Relaxed structures: R-3m MgCN2(01-12) on Pnma Ca2SiO4(110)

4 cells of MgCN2(01-12) on 1 of Ca2SiO4(110), with [01-1-1] along [001]; the film is strained by +0.6% and +0.2% in the plane and +0.6% along its normal. The learned potential PET-MAD placed the film on the substrate, for up to three pairs of terminations. DFT then relaxed up to 6 Å on each side of the interface, with the rest of the substrate held and the rest of the film rigid, and the same atoms of each slab alone.

The interface (28 C, 28 Ca, 28 Mg, 56 N, 56 O and 14 Si atoms), relaxed in r2SCAN+rVV10:
210
Lattice="5.0723 0 0 0 13.0517 0 0 0 56" pbc="T T F"
Ca 0.03 1.262 7.403
O 3.685 12.893 8.197
O 3.659 2.364 8.556
O 1.347 1.004 9.111
Si 2.979 0.984 9.166
O 1.413 10.24 9.568
Ca 0.015 12.044 9.926
Ca 5.058 8.549 10.33
Ca 5.025 2.622 10.572
O 3.59 0.774 10.665
Si 2.142 10.373 11.024
O 3.775 10.4 10.991
O 4.145 4.394 11.384
O 4.109 7.088 11.55
O 1.489 11.734 11.703
O 1.511 9.133 11.903
Si 4.693 5.706 12.202
O 1.226 5.731 12.274
O 1.066 2.128 12.418
Ca 2.584 0.362 12.844
Ca 2.495 4.009 12.944
Ca 5.068 10.514 13.052
Ca 2.478 7.415 13.214
O 3.971 5.612 13.694
Si 0.371 2.137 13.918
O 3.821 2.138 13.88
O 3.563 9.212 14.237
O 3.564 11.824 14.278
O 1.028 0.823 14.647
O 1.026 3.435 14.689
O 1.276 10.476 15
Si 2.902 10.512 15.021
O 1.508 6.964 15.284
Ca 5.019 5.158 15.729
Ca 2.536 2.189 15.906
Ca 0 8.715 15.906
Ca 0.053 12.271 16.084
O 3.564 10.465 16.528
Si 2.17 6.918 16.791
O 3.796 6.954 16.813
O 4.046 0.943 17.124
O 4.044 3.555 17.166
O 1.508 5.606 17.534
O 1.51 8.218 17.576
O 1.26 2.207 17.887
Si 4.707 2.243 17.909
O 1.028 11.747 18.171
Ca 2.59 9.941 18.616
Ca 2.536 0.446 18.794
Ca 0 6.972 18.794
Ca 2.483 4.003 18.971
O 4.044 2.197 19.416
Si 0.366 11.7 19.678
O 3.812 11.737 19.7
O 3.563 5.726 20.011
O 3.564 8.338 20.053
O 1.028 10.389 20.422
O 1.026 13.001 20.463
O 1.276 6.99 20.774
Si 2.902 7.026 20.796
O 1.508 3.478 21.059
Ca 5.019 1.672 21.503
Ca 0 5.229 21.681
Ca 2.536 11.755 21.681
Ca 0.053 8.786 21.858
O 3.564 6.979 22.303
Si 2.17 3.432 22.566
O 3.796 3.468 22.587
O 4.044 0.069 22.94
O 4.046 10.509 22.898
O 1.536 2.097 23.304
O 1.484 4.697 23.368
O 1.256 11.796 23.719
Si 4.704 11.805 23.668
O 1.104 8.318 23.897
Ca 2.592 6.509 24.371
Ca 0 3.375 24.531
Ca 2.592 9.924 24.654
Ca 2.499 0.528 24.75
O 4.009 11.814 25.169
O 3.85 8.188 25.322
Si 0.384 8.232 25.391
O 3.573 4.785 25.685
O 3.601 2.195 25.93
O 0.992 6.866 26.057
O 0.928 9.552 26.198
O 1.304 3.539 26.611
Si 2.939 3.562 26.586
O 1.493 0.166 26.947
Ca 0.097 11.356 26.992
Ca 0.025 5.388 27.216
Ca 0.01 1.903 27.707
O 3.656 3.729 28.052
Si 2.145 12.978 28.429
O 3.778 12.969 28.418
O 1.506 11.571 29.013
O 1.471 1.044 29.454
Ca 5.025 12.614 30.14
N 4.166 1.16 32.071
N 4.186 4.482 32.099
N 4.182 7.767 32.096
N 4.154 11.067 32.074
Mg 2.848 2.868 32.426
C 0.28 4.488 32.42
C 0.276 7.759 32.424
C 0.244 1.218 32.473
Mg 2.887 6.112 32.527
Mg 2.857 9.364 32.507
C 0.237 11.019 32.466
Mg 2.793 12.669 32.607
N 1.467 4.493 32.778
N 1.461 7.753 32.786
N 1.413 11.01 32.832
N 1.41 1.239 32.867
N 3.114 2.852 34.616
N 3.107 9.404 34.641
N 3.11 6.129 34.659
N 3.09 12.65 34.684
Mg 1.721 4.485 35.017
Mg 1.717 7.744 35.031
Mg 1.712 1.253 35.065
C 4.249 2.856 35.065
C 4.256 6.12 35.082
C 4.248 9.386 35.076
Mg 1.711 11.005 35.074
C 4.239 12.642 35.102
N 0.317 2.856 35.513
N 0.332 6.111 35.504
N 0.32 9.37 35.51
N 0.315 12.633 35.519
N 2.097 1.275 37.19
N 2.097 4.538 37.19
N 2.097 7.801 37.19
N 2.097 11.064 37.19
C 3.21 1.169 37.685
Mg 0.677 2.803 37.684
C 3.21 4.432 37.685
Mg 0.677 6.066 37.684
C 3.21 7.695 37.685
Mg 0.677 9.329 37.684
C 3.21 10.958 37.685
Mg 0.677 12.592 37.684
N 4.322 1.064 38.179
N 4.322 4.327 38.179
N 4.322 7.59 38.179
N 4.322 10.852 38.179
N 1.058 2.906 39.815
N 1.058 6.169 39.815
N 1.058 9.432 39.815
N 1.058 12.695 39.815
Mg 4.709 1.171 40.309
C 2.17 2.8 40.31
Mg 4.709 4.434 40.309
C 2.17 6.063 40.31
Mg 4.709 7.697 40.309
C 2.17 9.326 40.31
Mg 4.709 10.96 40.309
C 2.17 12.589 40.31
N 3.282 2.695 40.804
N 3.282 5.958 40.804
N 3.282 9.221 40.804
N 3.282 12.484 40.804
N 0.018 1.275 42.44
N 0.018 4.538 42.44
N 0.018 7.801 42.44
N 0.018 11.064 42.44
C 1.13 1.169 42.935
Mg 3.669 2.803 42.934
C 1.13 4.432 42.935
Mg 3.669 6.066 42.934
C 1.13 7.695 42.935
Mg 3.669 9.329 42.934
C 1.13 10.958 42.935
Mg 3.669 12.592 42.934
N 2.242 1.064 43.429
N 2.242 4.327 43.429
N 2.242 7.59 43.429
N 2.242 10.852 43.429
N 4.028 2.756 45.104
N 4.028 6.019 45.104
N 4.028 9.282 45.104
N 4.028 12.545 45.104
C 0.103 2.749 45.524
C 0.103 6.012 45.524
C 0.103 9.275 45.524
C 0.103 12.538 45.524
Mg 2.637 1.114 45.579
Mg 2.637 4.377 45.579
Mg 2.637 7.64 45.579
Mg 2.637 10.903 45.579
N 1.245 2.743 45.947
N 1.245 6.006 45.947
N 1.245 9.269 45.947
N 1.245 12.532 45.947
N 2.893 1.115 47.82
N 2.893 4.378 47.82
N 2.893 7.641 47.82
N 2.893 10.904 47.82
Mg 1.473 2.746 48.073
Mg 1.473 6.008 48.073
Mg 1.473 9.271 48.073
Mg 1.473 12.534 48.073
C 4.076 1.115 48.185
C 4.076 4.378 48.185
C 4.076 7.641 48.185
C 4.076 10.904 48.185
N 0.17 1.117 48.505
N 0.17 4.38 48.505
N 0.17 7.643 48.505
N 0.17 10.906 48.505

The strained slab of R-3m MgCN2(01-12) alone (28 C, 28 Mg and 56 N atoms), relaxed in r2SCAN+rVV10:
112
Lattice="5.0723 0 0 0 13.0517 0 0 0 30.24" pbc="T T F"
N 4.216 1.242 6.91
N 4.216 4.505 6.91
N 4.216 7.768 6.91
N 4.216 11.031 6.91
C 0.311 1.241 7.242
C 0.311 4.504 7.242
C 0.311 7.767 7.242
C 0.311 11.03 7.242
Mg 2.918 2.873 7.369
Mg 2.918 6.136 7.369
Mg 2.918 9.399 7.369
Mg 2.918 12.662 7.369
N 1.496 1.24 7.602
N 1.496 4.503 7.602
N 1.496 7.766 7.602
N 1.496 11.029 7.602
N 3.137 2.877 9.483
N 3.137 6.14 9.483
N 3.137 9.403 9.483
N 3.137 12.666 9.483
Mg 1.747 1.239 9.854
C 4.284 2.869 9.902
Mg 1.747 4.502 9.853
C 4.284 6.131 9.903
Mg 1.747 7.765 9.854
C 4.284 9.395 9.902
Mg 1.747 11.028 9.854
C 4.284 12.657 9.902
N 0.361 2.86 10.321
N 0.361 6.123 10.321
N 0.361 9.386 10.321
N 0.361 12.649 10.321
N 2.135 1.288 12.001
N 2.135 4.551 12.001
N 2.135 7.814 12.001
N 2.135 11.077 12.001
C 3.248 1.182 12.496
Mg 0.715 2.816 12.496
C 3.248 4.445 12.496
Mg 0.715 6.079 12.496
C 3.248 7.708 12.496
Mg 0.715 9.342 12.496
C 3.248 10.971 12.496
Mg 0.715 12.605 12.496
N 4.36 1.077 12.99
N 4.36 4.34 12.99
N 4.36 7.603 12.99
N 4.36 10.866 12.99
N 1.095 2.919 14.626
N 1.095 6.182 14.626
N 1.095 9.445 14.626
N 1.095 12.708 14.626
Mg 4.747 1.184 15.121
C 2.208 2.813 15.121
Mg 4.747 4.447 15.121
C 2.208 6.076 15.121
Mg 4.747 7.71 15.121
C 2.208 9.339 15.121
Mg 4.747 10.973 15.121
C 2.208 12.602 15.121
N 3.32 2.708 15.615
N 3.32 5.971 15.615
N 3.32 9.234 15.615
N 3.32 12.497 15.615
N 0.055 1.288 17.251
N 0.055 4.551 17.251
N 0.055 7.814 17.251
N 0.055 11.077 17.251
C 1.168 1.182 17.746
Mg 3.707 2.816 17.746
C 1.168 4.445 17.746
Mg 3.707 6.079 17.746
C 1.168 7.708 17.746
Mg 3.707 9.342 17.746
C 1.168 10.971 17.746
Mg 3.707 12.605 17.746
N 2.28 1.077 18.24
N 2.28 4.34 18.24
N 2.28 7.603 18.24
N 2.28 10.866 18.24
N 4.066 2.769 19.915
N 4.066 6.032 19.915
N 4.066 9.295 19.915
N 4.066 12.558 19.915
C 0.14 2.762 20.335
C 0.14 6.025 20.335
C 0.14 9.288 20.335
C 0.14 12.551 20.335
Mg 2.675 1.127 20.39
Mg 2.675 4.39 20.39
Mg 2.675 7.653 20.39
Mg 2.675 10.916 20.39
N 1.283 2.756 20.758
N 1.283 6.019 20.758
N 1.283 9.282 20.758
N 1.283 12.545 20.758
N 2.93 1.128 22.631
N 2.93 4.391 22.631
N 2.93 7.654 22.631
N 2.93 10.917 22.631
Mg 1.511 2.759 22.884
Mg 1.511 6.021 22.884
Mg 1.511 9.284 22.884
Mg 1.511 12.547 22.884
C 4.114 1.128 22.996
C 4.114 4.391 22.996
C 4.114 7.654 22.996
C 4.114 10.917 22.996
N 0.208 1.13 23.317
N 0.208 4.393 23.317
N 0.208 7.656 23.317
N 0.208 10.919 23.317
